Relaxed structures from a DFT study of interstitial O in amorphous In-Zn oxide (In:Zn = 1:3)

They can include metastable forms and reference structures, such as a clean host or a free molecule. Learned potentials proposed many of the starting structures, and made any amorphous part.

A periodic cell (In18O82Zn54, charge -2), relaxed in HSE06:
154
Lattice="12.4215 0 0 0 12.4215 0 0 0 12.4215" pbc="T T T"
Zn 7.383 4.1 0.118
O 10.378 6.687 0.248
O 3.248 7.167 0.19
Zn 4.787 11.169 0.173
Zn 1.317 6.919 0.277
O 6.003 0.325 0.508
O 1.534 4.792 0.547
O 10.183 11.745 0.507
O 0.068 0.817 0.64
Zn 0.913 2.72 0.622
Zn 10.433 4.659 0.626
In 3.71 4.967 0.602
O 0.917 10.264 0.601
O 5.354 9.289 0.807
In 4.341 1.524 0.996
O 7.535 6.989 1.318
In 1.757 12.177 1.377
O 2.376 1.836 1.577
O 11.706 3.486 1.615
O 8.695 4.283 1.581
O 8.095 10.632 1.585
O 4.786 3.437 1.68
Zn 10.957 7.616 1.837
O 8.556 1.253 1.876
Zn 6.182 5.742 1.942
O 0.482 7.161 1.931
O 3.83 11.896 1.917
In 4.058 8.165 1.994
In 7.187 8.893 2.048
Zn 7.169 12.325 2.088
Zn 11.567 1.533 2.217
Zn 0.611 9.368 2.343
Zn 9.967 11.075 2.341
O 4.345 6.15 2.427
In 0.248 5.121 2.623
O 11.027 9.402 2.586
Zn 8.779 6.039 2.744
Zn 8.494 2.859 2.944
O 10.666 6.087 3.054
O 2.428 8.7 3.124
O 1.194 11.229 3.211
O 10.803 0.142 3.287
Zn 2.139 2.444 3.446
O 2.116 4.434 3.434
Zn 5.039 2.994 3.474
O 8.546 8.127 3.505
O 5.727 8.598 3.553
Zn 4.397 12.341 3.713
O 7.102 5.646 3.763
O 0.383 1.793 3.866
O 6.362 12.029 3.867
O 6.846 2.524 4.016
Zn 3.691 5.507 4.114
O 3.767 1.658 4.18
Zn 2.561 10.344 4.2
Zn 0.054 12.316 4.335
Zn 9.422 0.46 4.57
O 9.6 2.582 4.598
In 10.086 8.964 4.561
O 12.196 4.687 4.706
Zn 1.585 7.795 4.719
Zn 5.998 10.235 4.682
O 9.257 10.897 4.724
Zn 11.53 2.873 4.819
O 12.081 8.12 4.938
O 4.745 4.202 5.035
Zn 6.71 4.248 5.006
In 7.185 7.415 4.969
Zn 11.085 6.264 5.082
O 4.172 10.929 5.078
Zn 6.663 0.997 5.261
Zn 1.569 4.555 5.382
O 2.589 6.383 5.594
O 9.214 6.728 5.737
O 1.948 9.391 5.913
Zn 3.94 2.629 5.954
O 7.15 9.368 6.02
O 12.37 11.713 6.128
O 8.336 0.621 6.251
O 2.188 3.133 6.415
O 5.737 6.804 6.527
In 12.34 9.656 6.474
In 9.148 2.727 6.714
O 10.285 9.259 6.713
O 5.345 1.512 6.75
O 11.235 2.468 6.79
O 7.345 3.84 6.765
Zn 3.447 10.306 6.751
In 8.852 10.829 6.806
Zn 3.816 7.254 6.959
O 11.82 6.066 7.073
Zn 11.637 0.617 7.323
Zn 11.61 4.163 7.745
Zn 6.671 5.465 7.677
In 9.758 6.629 7.729
Zn 1.154 6.007 7.777
O 4.536 9.029 7.784
In 6.536 8.492 7.864
In 6.538 2.446 8.245
Zn 1.663 2.555 8.152
O 9.774 4.504 8.239
O 10.242 11.873 8.227
Zn 4.354 0.599 8.264
O 3.211 11.477 8.313
O 7.74 6.915 8.438
O 2.526 7.059 8.489
O 0.411 9.811 8.495
O 0.577 1.03 8.649
O 7.835 10.049 8.641
O 8.549 2.18 8.707
O 0.853 4.299 8.737
Zn 1.332 11.679 8.739
O 3.372 2.108 9.015
O 5.86 4.27 9.119
O 6.03 0.696 9.342
O 10.424 7.567 9.408
Zn 1.078 8.296 9.449
Zn 4.042 10.021 9.436
Zn 11.276 10.652 9.389
Zn 9.306 0.558 9.492
Zn 9.097 8.889 9.841
Zn 6.867 11.351 9.779
Zn 4.239 3.596 10.014
In 9.413 3.648 10.158
O 5.447 7.378 10.155
O 2.636 9.089 10.404
Zn 6.419 5.716 10.51
In 3.429 7.061 10.478
O 0.351 11.598 10.541
Zn 12.331 1.151 10.701
O 10.446 1.704 10.734
O 5.398 10.484 10.7
Zn 2.895 1.346 10.799
In 0.978 4.563 10.812
O 3.169 4.99 10.793
O 0.724 6.833 10.797
Zn 11.121 6.583 10.859
O 10.431 9.941 10.914
O 8.223 12.146 10.939
O 8.256 5.274 11.04
O 1.294 2.489 11.113
O 11.175 4.561 11.114
Zn 6.354 1.323 11.226
Zn 6.032 8.748 11.427
Zn 1.901 10.558 11.369
O 4.564 2.264 11.462
O 7.896 2.55 11.512
O 7.974 8.748 11.477
O 3.009 12.107 11.819
Zn 8.535 6.95 12.076
Zn 8.837 10.521 12.054
Zn 11.715 10.979 12.168
In 9.218 1.079 12.367
O 5.766 5.207 12.386
